Relaxed crystal structures

SrOs2Si2 (I4/mmm), no spin, relaxed in r2SCAN:
{"group": "I4/mmm", "cell": {"a": 4.228, "c": 10.191}, "sites": [["Sr", "2a", 0, 0, 0], ["Os", "4d", 0, 0.5, 0.25], ["Si", "4e", 0, 0, 0.3582]]}

EuOs4Si4 (I4/mmm), relaxed in r2SCAN:
{"group": "I4/mmm", "cell": {"a": 4.135, "c": 15.966}, "sites": [["Eu", "2a", 0, 0, 0], ["Os", "8g", 0, 0.5, 0.1596], ["Si", "4e", 0, 0, 0.4219], ["Si", "4e", 0, 0, 0.2405]]}

EuOs4Al2Si2 (I4/mmm), relaxed in r2SCAN:
{"group": "I4/mmm", "cell": {"a": 4.165, "c": 16.199}, "sites": [["Eu", "2a", 0, 0, 0], ["Os", "8g", 0, 0.5, 0.1534], ["Si", "4e", 0, 0, 0.4214], ["Al", "4e", 0, 0, 0.2433]]}

EuOs4Si2P2 (I4/mmm), relaxed in r2SCAN:
{"group": "I4/mmm", "cell": {"a": 4.115, "c": 15.724}, "sites": [["Eu", "2a", 0, 0, 0], ["Os", "8g", 0, 0.5, 0.1558], ["P", "4e", 0, 0, 0.4214], ["Si", "4e", 0, 0, 0.2386]]}

EuOs3Si3 (I4/mmm), relaxed in r2SCAN:
{"group": "I4/mmm", "cell": {"a": 4.136, "c": 25.97}, "sites": [["Eu", "4e", 0, 0, 0.3486], ["Os", "8g", 0, 0.5, 0.0553], ["Os", "4d", 0, 0.5, 0.25], ["Si", "2a", 0, 0, 0], ["Si", "2b", 0, 0, 0.5], ["Si", "4e", 0, 0, 0.1066], ["Si", "4e", 0, 0, 0.2045]]}

EuV2Os4Si2 (I4/mmm), relaxed in r2SCAN:
{"group": "I4/mmm", "cell": {"a": 4.152, "c": 16.378}, "sites": [["Eu", "2a", 0, 0, 0], ["Os", "8g", 0, 0.5, 0.1575], ["Si", "4e", 0, 0, 0.4227], ["V", "4e", 0, 0, 0.2442]]}

EuCr2Os4Si2 (I4/mmm), relaxed in r2SCAN:
{"group": "I4/mmm", "cell": {"a": 4.064, "c": 16.686}, "sites": [["Eu", "2a", 0, 0, 0], ["Os", "8g", 0, 0.5, 0.1566], ["Si", "4e", 0, 0, 0.4242], ["Cr", "4e", 0, 0, 0.2439]]}

EuTa2Os4Si2 (I4/mmm), relaxed in r2SCAN:
{"group": "I4/mmm", "cell": {"a": 4.308, "c": 16.518}, "sites": [["Eu", "2a", 0, 0, 0], ["Os", "8g", 0, 0.5, 0.1514], ["Si", "4e", 0, 0, 0.4232], ["Ta", "4e", 0, 0, 0.2433]]}
